Relaxed structures from a DFT study of a vacancy of La next to a vacancy of O in La2O3 (P-3m1); on the O site with 4 La at a mean 2.39 Å

They can include metastable forms, forms that only their symmetry keeps from distorting, and reference structures, such as a clean host or a free molecule. Many lattices were held, and may come from another functional. Learned potentials proposed many of the starting structures, and made any amorphous part.

A supercell with the defect (47 La and 71 O atoms, charge -2, net moment 1 μB), relaxed in HSE06:
118
Lattice="0 13.6321 0 11.8057 -6.816 0 0 -6.816 -12.254" pbc="T T T"
O 9.854 -10.234 -12.22
O 4.185 -7.058 -12.193
O 7.928 -6.851 -12.202
O 5.889 -3.417 -12.22
O 1.967 -3.042 -12.155
O 11.555 -0.243 -12.195
O 7.814 -0.035 -12.201
O 0.008 0.107 -12.244
O 3.927 0.106 -12.244
La 9.794 -7.959 -10.759
La 0.016 -4.489 -10.819
La 3.92 -4.489 -10.819
La 5.948 -1.143 -10.759
La 1.968 5.719 -10.845
La 5.873 -7.953 -10.731
La 7.848 -4.577 -10.73
La 11.793 -4.561 -10.698
La 1.968 -1.094 -10.739
La 9.868 -1.137 -10.731
La 7.893 2.238 -10.73
La 3.948 2.255 -10.698
O 1.968 -5.629 -10.206
O 7.847 -9.146 -10.09
O 11.781 -9.051 -10.091
O 5.878 -5.658 -10.084
O 9.834 -5.674 -10.056
O 7.894 -2.329 -10.09
O 3.961 -2.236 -10.091
O 5.907 1.142 -10.056
O 1.968 1.218 -10.062
O 9.863 1.158 -10.083
O 0.037 4.507 -10.057
O 3.898 4.507 -10.057
O 9.755 -7.979 -8.358
O 0.017 -4.519 -8.369
O 3.919 -4.519 -8.369
O 5.987 -1.163 -8.358
O 1.968 5.78 -8.404
O 5.887 -7.941 -8.271
O 7.846 -4.568 -8.272
O 9.854 -1.125 -8.271
O 7.896 2.248 -8.272
O 1.968 -1.08 -8.247
O -0.001 2.249 -8.215
O 3.936 2.249 -8.215
La 11.763 -9.048 -7.686
La 5.853 -5.668 -7.658
La 7.913 -2.294 -7.658
La 3.978 -2.232 -7.687
La 9.889 1.149 -7.658
La 7.829 4.522 -7.658
La 0.066 4.563 -7.658
La 3.869 4.563 -7.658
La 1.968 7.995 -7.715
La 9.827 -5.729 -7.62
La 5.914 1.087 -7.62
La 1.967 1.169 -7.539
O 1.968 3.714 -6.294
O 11.557 -7.01 -6.231
O 4.186 -0.196 -6.231
O 0.033 6.911 -6.161
O 3.902 6.91 -6.161
O 7.855 -6.856 -6.099
O 5.85 -3.406 -6.109
O 9.814 -3.432 -6.085
O 1.968 -3.344 -6.099
O 7.886 -0.04 -6.099
O 5.926 3.385 -6.085
O 9.892 3.41 -6.11
O 1.968 1.142 -4.867
La 1.967 -1.17 -4.759
La 1.968 5.758 -4.661
La 9.83 -7.987 -4.631
La 7.884 -4.576 -4.6
La 3.937 -4.504 -4.605
La 11.762 -4.512 -4.579
La 5.911 -1.171 -4.631
La 9.83 -1.139 -4.614
La 7.857 2.24 -4.6
La 3.98 2.305 -4.579
La 5.911 5.678 -4.614
La -0.001 9.127 -4.605
O 9.831 -5.725 -3.985
O 7.905 -2.315 -3.952
O 5.911 1.091 -3.985
O 9.844 1.134 -3.957
O 7.836 4.501 -3.953
O 0.023 4.593 -4.022
O 3.912 4.593 -4.021
O 1.968 8.027 -3.958
O 5.897 7.95 -3.956
O 3.874 -2.21 -3.888
O 0.061 11.421 -3.888
O 11.672 -4.451 -2.275
O 4.07 2.366 -2.274
O 7.895 -4.58 -2.152
O 5.958 -1.172 -2.203
O 9.859 -1.147 -2.169
O 7.847 2.236 -2.153
O 11.786 2.29 -2.187
O 9.783 5.644 -2.204
O 1.967 5.748 -2.229
O 5.882 5.669 -2.169
O 3.955 9.106 -2.186
La 0.063 4.516 -1.555
La 3.872 4.516 -1.554
La 9.923 -5.711 -1.541
La 4.009 -2.27 -1.476
La 7.905 -2.303 -1.526
La 5.819 1.105 -1.541
La 9.848 1.128 -1.51
La 7.836 4.513 -1.526
La 11.732 4.546 -1.477
La 5.894 7.944 -1.51
La 1.968 7.998 -1.525
O 1.967 10.354 -0.102
O 9.878 3.396 -0.043
O 5.863 10.212 -0.044
